Relaxed surfaces of LaSrSiNO3 (Pnma)

Miller indices refer to the conventional cell with roughly a = 7.1 Å, b = 5.6 Å, c = 9.8 Å. A slab's termination, or an adsorbate's site, needn't be the most stable one. Unless it was free, the lattice is the bulk crystal's, which may come from another functional.

A (101) slab (8 La, 8 N, 24 O, 8 Si and 8 Sr atoms), relaxed in RPBE with the first 26 atoms held:
56
Lattice="5.7208 0 0 0 12.3457 0 0 0 26.7078" pbc="T T F"
O 1.43 5.719 10.838
O 2.946 8.707 11.036
O 5.635 8.707 11.036
Si 4.291 7.721 11.259
La 1.43 10.653 11.498
La 4.291 4.623 11.694
N 4.291 2.012 11.92
Sr 1.43 2.06 12.003
Si 4.291 0.316 12.152
N 4.291 6.973 12.799
Sr 1.43 7.038 12.869
O 2.946 12.144 13.02
O 5.635 12.144 13.02
O 0.085 4.458 13.688
O 2.775 4.458 13.688
Sr 4.291 9.564 13.839
N 1.43 9.628 13.909
Si 1.43 3.939 14.556
Sr 4.291 2.196 14.705
N 1.43 2.243 14.788
La 1.43 11.979 15.014
La 4.291 5.948 15.21
Si 1.43 8.881 15.449
O 0.085 7.894 15.672
O 2.775 7.894 15.672
O 4.291 10.882 15.87
O 0.014 0.256 8.025
O 2.846 0.256 8.025
Sr 4.291 5.252 8.061
N 1.43 5.792 8.092
Sr 4.291 10.636 8.595
Si 1.43 12.061 8.704
N 1.43 10.315 8.903
La 4.291 1.607 9.349
La 1.43 7.831 9.281
Si 1.43 4.74 9.451
O 0.036 3.784 9.608
O 2.825 3.784 9.608
O 4.291 6.727 9.903
O 1.43 0.447 10.251
O 4.291 11.801 10.728
O 1.43 4.801 15.98
O 4.291 3.809 16.456
O 1.43 9.875 16.805
O 2.896 0.472 17.099
O 5.685 0.472 17.099
Si 4.291 11.861 17.257
La 1.43 2.648 17.359
La 4.291 8.771 17.427
N 4.291 6.287 17.804
Si 4.291 4.54 18.004
Sr 1.43 5.965 18.113
N 4.291 10.809 18.616
Sr 1.43 11.35 18.646
O 2.875 4 18.683
O 5.707 4 18.683

A (101) slab with H added as an adsorbate (1 H, 8 La, 8 N, 24 O, 8 Si and 8 Sr atoms, net moment 1 μB), relaxed in RPBE with the first 38 atoms held:
57
Lattice="5.7208 0 0 0 12.3457 0 0 0 26.7078" pbc="T T F"
O 0.014 0.256 6.775
O 2.846 0.256 6.775
Sr 4.291 5.252 6.811
N 1.43 5.792 6.842
Sr 4.291 10.636 7.345
Si 1.43 12.061 7.454
N 1.43 10.315 7.653
La 1.43 7.831 8.031
La 4.291 1.607 8.099
Si 1.43 4.74 8.201
O 0.036 3.784 8.358
O 2.825 3.784 8.358
O 4.291 6.727 8.653
O 1.43 0.447 9.001
O 4.291 11.801 9.478
O 1.43 5.719 9.588
O 2.946 8.707 9.786
O 5.635 8.707 9.786
Si 4.291 7.721 10.009
La 1.43 10.653 10.248
La 4.291 4.623 10.444
N 4.291 2.012 10.67
Sr 1.43 2.06 10.753
Si 4.291 0.316 10.902
N 4.291 6.973 11.549
Sr 1.43 7.038 11.619
O 2.946 12.144 11.77
O 5.635 12.144 11.77
O 0.085 4.458 12.438
O 2.775 4.458 12.438
Sr 4.291 9.564 12.589
N 1.43 9.628 12.659
Si 1.43 3.939 13.306
N 1.43 2.243 13.538
Sr 4.291 2.196 13.455
La 1.43 11.979 13.764
La 4.291 5.948 13.96
Si 1.43 8.881 14.199
O 0.054 7.938 14.387
O 2.802 7.93 14.381
O 4.299 10.972 14.642
O 1.427 4.805 14.736
O 4.282 3.79 15.219
O 1.44 9.975 15.454
O 2.895 0.532 15.9
O 5.694 0.534 15.905
Si 4.295 11.974 15.961
La 1.436 2.687 16.113
La 4.285 8.601 16.253
N 4.291 6.272 16.525
Si 4.29 4.524 16.753
Sr 1.427 5.992 17.041
N 4.294 10.919 17.372
Sr 1.432 11.208 17.391
O 2.885 4.012 17.464
O 5.696 4.008 17.458
H 4.294 11.37 18.294

A (101) slab (8 La, 8 N, 24 O, 8 Si and 8 Sr atoms), relaxed in RPBE with the first 38 atoms held:
56
Lattice="5.7208 0 0 0 12.3457 0 0 0 26.7078" pbc="T T F"
O 0.014 0.256 6.775
O 2.846 0.256 6.775
Sr 4.291 5.252 6.811
N 1.43 5.792 6.842
Sr 4.291 10.636 7.345
Si 1.43 12.061 7.454
N 1.43 10.315 7.653
La 1.43 7.831 8.031
La 4.291 1.607 8.099
Si 1.43 4.74 8.201
O 0.036 3.784 8.358
O 2.825 3.784 8.358
O 4.291 6.727 8.653
O 1.43 0.447 9.001
O 4.291 11.801 9.478
O 1.43 5.719 9.588
O 2.946 8.707 9.786
O 5.635 8.707 9.786
Si 4.291 7.721 10.009
La 1.43 10.653 10.248
La 4.291 4.623 10.444
N 4.291 2.012 10.67
Sr 1.43 2.06 10.753
Si 4.291 0.316 10.902
N 4.291 6.973 11.549
Sr 1.43 7.038 11.619
O 2.946 12.144 11.77
O 5.635 12.144 11.77
O 0.085 4.458 12.438
O 2.775 4.458 12.438
Sr 4.291 9.564 12.589
N 1.43 9.628 12.659
Si 1.43 3.939 13.306
N 1.43 2.243 13.538
Sr 4.291 2.196 13.455
La 1.43 11.979 13.764
La 4.291 5.948 13.96
Si 1.43 8.881 14.199
O 0.07 7.906 14.316
O 2.805 7.934 14.343
O 4.245 11.012 14.555
O 1.439 4.806 14.731
O 4.305 3.813 15.219
O 1.388 9.818 15.59
O 2.866 0.497 15.914
O 5.672 0.501 15.878
Si 4.271 11.896 16.002
La 1.422 2.657 16.113
La 4.315 8.779 16.138
N 4.298 6.309 16.545
Si 4.297 4.558 16.758
Sr 1.438 5.968 16.885
N 4.309 10.796 17.324
O 2.878 4.026 17.439
Sr 1.385 11.348 17.4
O 5.709 4.028 17.45

A (101) slab (8 La, 8 N, 24 O, 8 Si and 8 Sr atoms), relaxed in r2SCAN with the first 20 atoms held:
56
Lattice="5.5725 0 0 0 12.1833 0 0 0 26.6175" pbc="T T F"
Si 4.179 7.63 11.248
La 1.393 10.552 11.495
La 4.179 4.557 11.628
N 4.179 1.982 11.864
Sr 1.393 2.064 11.98
Si 4.179 0.318 12.134
N 4.179 6.858 12.747
Sr 1.393 6.943 12.861
O 2.857 12.031 13.005
O 5.502 12.031 13.005
O 0.071 4.357 13.612
O 2.715 4.357 13.612
Sr 4.179 9.446 13.757
N 1.393 9.531 13.871
Si 1.393 3.887 14.484
Sr 4.179 2.141 14.637
N 1.393 2.223 14.753
La 1.393 11.831 14.989
La 4.179 5.836 15.122
Si 1.393 8.759 15.369
O 0 0.187 8.012
O 2.786 0.187 8.012
Sr 4.179 5.188 8.049
N 1.393 5.711 8.155
Sr 4.179 10.442 8.619
Si 1.393 11.882 8.699
N 1.393 10.158 8.949
La 4.179 1.566 9.339
La 1.393 7.717 9.35
Si 1.393 4.628 9.458
O 0.016 3.699 9.555
O 2.77 3.699 9.555
O 4.179 6.748 9.841
O 1.393 0.489 10.192
O 4.179 11.587 10.762
O 1.393 5.488 10.898
O 2.838 8.58 11.155
O 5.521 8.58 11.155
O 0.052 7.809 15.462
O 2.734 7.809 15.462
O 4.179 10.9 15.719
O 1.393 4.801 15.855
O 4.179 3.716 16.425
O 1.393 9.641 16.777
O 2.802 0.506 17.062
O 5.557 0.506 17.062
Si 4.179 11.761 17.159
La 1.393 2.639 17.278
La 4.179 8.672 17.268
N 4.179 6.23 17.669
Si 4.179 4.507 17.918
Sr 1.393 5.946 17.998
N 4.179 10.678 18.462
O 0 4.018 18.605
O 2.786 4.018 18.605
Sr 1.393 11.2 18.569

A (001) slab (8 La, 8 N, 24 O, 8 Si and 8 Sr atoms), relaxed in r2SCAN with the first 28 atoms held:
56
Lattice="5.5725 0 0 0 7.1577 0 0 0 34.3399" pbc="T T F"
La 1.393 3.497 12.75
O 2.857 5.587 13.059
O 5.502 5.587 13.059
Sr 4.179 1.098 13.956
N 1.393 1.24 13.954
O 4.179 3.513 14.026
Si 4.179 5.159 13.952
O 1.393 3.644 15.384
Si 1.393 1.999 15.459
N 4.179 5.918 15.457
Sr 1.393 6.06 15.455
O 0.071 1.57 16.352
O 2.715 1.57 16.352
La 4.179 3.661 16.661
La 4.179 0.082 17.679
O 0.071 5.149 17.988
O 2.715 5.149 17.988
N 4.179 2.339 18.883
Sr 1.393 2.481 18.885
Si 1.393 5.578 18.881
O 1.393 0.066 18.956
O 4.179 7.092 20.313
Si 4.179 1.58 20.388
Sr 4.179 4.677 20.384
N 1.393 4.819 20.386
O 2.857 2.009 21.281
O 5.502 2.009 21.281
La 1.393 7.076 21.59
La 4.179 7.03 8.026
O 0.033 5.192 8.212
O 2.753 5.192 8.212
N 4.179 2.022 8.91
Si 1.393 5.621 9.011
O 1.393 0.127 9.059
Sr 1.393 2.582 9.074
Sr 4.179 4.54 10.372
Si 4.179 1.489 10.503
N 1.393 4.846 10.533
O 4.179 6.992 10.531
O 2.863 2.013 11.356
O 5.496 2.013 11.356
La 1.393 7.044 11.733
La 1.393 3.465 22.607
O 2.863 5.592 22.984
O 5.496 5.592 22.984
N 1.393 1.267 23.807
O 4.179 3.413 23.809
Si 4.179 5.068 23.837
Sr 4.179 0.961 23.968
Si 1.393 2.042 25.329
O 1.393 3.706 25.281
Sr 1.393 6.161 25.266
N 4.179 5.601 25.43
O 0.033 1.613 26.128
O 2.753 1.613 26.128
La 4.179 3.452 26.314

A (010) slab (8 La, 8 N, 24 O, 8 Si and 8 Sr atoms), relaxed in r2SCAN with the first 24 atoms held:
56
Lattice="7.1577 0 0 0 9.859 0 0 0 26.6432" pbc="T T F"
N 4.819 0.751 11.928
La 7.076 1.956 11.928
La 3.497 2.974 11.928
N 1.24 4.178 11.928
O 3.644 5.608 11.928
Si 1.999 5.683 11.928
Sr 6.06 5.679 11.928
Sr 2.481 9.11 11.928
Si 5.578 9.105 11.928
O 0.066 9.18 11.928
O 1.57 6.576 13.251
O 5.149 8.213 13.251
O 2.009 1.646 13.392
O 5.587 3.283 13.392
Sr 4.677 0.749 14.715
O 7.092 0.679 14.715
Si 1.58 0.754 14.715
Sr 1.098 4.18 14.715
Si 5.159 4.176 14.715
O 3.513 4.251 14.715
N 5.918 5.681 14.715
La 3.661 6.885 14.715
La 0.082 7.903 14.715
N 2.339 9.108 14.715
O 2.411 1.611 7.978
O 5.99 3.318 7.978
Sr 4.836 1.339 8.75
Sr 1.257 3.591 8.75
O 0.047 0.465 8.921
O 3.626 4.465 8.921
Si 1.721 0.604 9.037
Si 5.3 4.325 9.037
N 5.966 5.891 9.155
N 2.387 8.898 9.155
La 3.684 6.864 9.369
La 0.105 7.924 9.369
O 1.908 1.486 10.486
O 5.487 3.443 10.486
O 1.598 6.622 10.64
O 5.177 8.167 10.64
O 1.981 1.692 16.004
O 5.56 3.237 16.004
O 1.671 6.416 16.157
O 5.25 8.373 16.157
La 7.052 1.935 17.274
La 3.474 2.995 17.274
N 4.771 0.961 17.488
N 1.192 3.969 17.488
Si 1.858 5.534 17.606
Si 5.436 9.255 17.606
O 3.532 5.394 17.723
O 7.11 9.394 17.723
Sr 5.901 6.268 17.893
Sr 2.322 8.52 17.893
O 1.168 6.541 18.665
O 4.746 8.248 18.665

A (011) slab (12 La, 12 N, 36 O, 12 Si and 12 Sr atoms), relaxed in r2SCAN with the first 32 atoms held:
84
Lattice="7.1577 0 0 0 11.3249 0 0 0 29.6926" pbc="T T F"
La 7.076 1.017 12.17
La 3.661 6.679 12.17
La 3.497 1.903 12.671
La 0.082 7.566 12.671
O 2.009 0.027 13.293
N 1.24 2.952 13.264
O 1.57 5.69 13.293
N 2.339 8.614 13.264
O 3.644 4.197 13.967
Si 1.999 4.262 14.004
Sr 6.06 4.258 14.002
Si 1.58 9.924 14.004
Sr 4.677 9.921 14.002
O 7.092 9.859 13.967
O 5.587 1.452 14.098
O 5.149 7.115 14.098
O 1.57 4.389 15.595
O 2.009 10.051 15.595
Sr 1.098 1.583 15.69
O 3.513 1.644 15.725
Si 5.159 1.579 15.688
Sr 2.481 7.245 15.69
Si 5.578 7.241 15.688
O 0.066 7.307 15.725
O 5.587 0.151 16.4
N 5.918 2.889 16.429
O 5.149 5.814 16.4
N 4.819 8.552 16.429
La 3.661 3.938 17.021
La 7.076 9.6 17.021
La 0.082 4.824 17.522
La 3.497 10.486 17.522
La 3.144 4.649 7.975
La 0.435 10.312 7.975
O 2.537 2.537 8.413
O 1.042 8.199 8.413
N 1.25 5.516 8.691
N 2.329 11.179 8.691
O 0.048 1.303 8.839
O 3.531 6.965 8.839
Si 1.675 1.34 9.139
O 5.216 4.292 9.101
Si 1.904 7.002 9.139
O 5.52 9.954 9.101
Sr 4.756 1.254 9.199
Sr 5.98 6.917 9.199
Si 5.042 4.321 10.739
Si 5.694 9.984 10.739
O 1.861 1.645 10.761
Sr 0.991 4.198 10.827
O 1.718 7.307 10.761
Sr 2.588 9.861 10.827
O 3.417 4.433 10.996
O 0.162 10.096 10.996
O 5.532 2.853 11.355
O 5.205 8.515 11.355
N 5.893 5.595 11.486
N 4.844 11.258 11.486
N 1.265 0.245 18.207
N 2.314 5.908 18.207
O 1.626 2.988 18.338
O 1.953 8.651 18.338
O 3.741 1.408 18.697
O 6.996 7.07 18.697
Sr 6.166 1.643 18.865
O 5.297 4.196 18.931
Sr 4.57 7.305 18.865
O 5.44 9.859 18.931
Si 2.115 1.52 18.953
Si 1.463 7.182 18.953
Sr 2.401 4.587 20.494
Sr 1.177 10.249 20.494
O 1.941 1.549 20.591
Si 5.483 4.501 20.554
O 1.637 7.212 20.591
Si 5.254 10.164 20.554
O 7.109 4.538 20.854
O 3.627 10.2 20.854
N 5.908 0.325 21.002
N 4.829 5.987 21.002
O 4.621 3.304 21.279
O 6.115 8.967 21.279
La 4.014 1.192 21.718
La 6.722 6.854 21.718

A (111) slab (12 La, 12 N, 36 O, 12 Si and 12 Sr atoms), relaxed in r2SCAN with the first 30 atoms held:
84
Lattice="9.0711 0 0 3.4232 10.7951 0 0 0 27.8528" pbc="T T F"
Sr 7.969 1.753 11.836
Sr 4.525 0.038 12.001
La 4.344 9.436 12.172
O 10.866 9.771 12.18
O 9.5 4.264 12.426
O 7.051 5.242 12.609
Sr 10.772 6.804 12.612
O 0.804 1.084 13.162
N 3.546 4.849 13.312
Si 8.35 4.762 13.502
O 4.619 7.381 13.521
Si 10.392 10.054 13.737
O 3.253 1.874 13.767
La 7.168 7.611 13.765
N 6.37 0.824 13.924
N 6.125 9.971 13.929
Si 2.102 0.741 14.116
La 5.327 3.184 14.088
O 9.241 8.921 14.086
O 7.876 3.414 14.332
Si 4.145 6.033 14.351
N 8.949 5.946 14.541
O 11.69 9.711 14.691
Sr 1.722 3.991 15.241
O 5.443 5.553 15.244
O 2.994 6.531 15.427
O 1.628 1.024 15.673
La 8.15 1.359 15.681
Sr 7.969 10.757 15.852
Sr 4.525 9.042 16.017
O 1.796 0.369 8.13
Sr 2.63 3.938 8.143
O 3.711 6.154 8.223
La 4.087 0.4 8.516
Sr 5.18 8.024 8.591
O 4.502 2.757 8.875
O 10.254 6.812 8.873
O 7.96 9.095 9.315
Si 2.685 6.553 9.446
Si 1.254 1.035 9.562
N 6.917 6.546 9.6
N 1.005 2.714 9.655
La 10.502 9.33 9.894
N 5.955 0.77 9.965
La 8.652 5.018 10.048
Si 5.631 2.44 10.052
O 6.898 3.451 10.063
O 0.076 0.077 10.205
O 2.55 5.151 10.351
N 3.332 7.816 10.385
Si 7.569 7.864 10.381
O 2.649 0.724 10.52
Sr 5.151 5.48 11.118
O 8.918 7.581 11.288
O 6.505 8.549 11.444
O 4.917 2.767 11.533
La 2.444 3.094 11.683
La 10.05 7.701 16.17
O 7.578 8.028 16.319
O 5.989 2.246 16.409
O 3.576 3.214 16.565
Sr 7.343 5.315 16.734
O 9.845 10.071 17.333
Si 4.925 2.931 17.471
N 9.162 2.98 17.468
O 9.944 5.644 17.502
O 12.418 10.719 17.648
La 3.843 5.777 17.805
O 5.597 7.344 17.79
Si 6.863 8.355 17.8
N 6.539 10.025 17.888
La 1.992 1.465 17.959
N 11.489 8.081 18.198
N 5.578 4.249 18.253
Si 11.24 9.76 18.291
Si 9.81 4.243 18.407
O 4.535 1.7 18.538
O 2.24 3.983 18.98
O 7.992 8.039 18.978
Sr 7.314 2.771 19.262
La 8.408 10.395 19.337
O 8.783 4.641 19.629
Sr 9.864 6.857 19.71
O 10.699 10.426 19.723
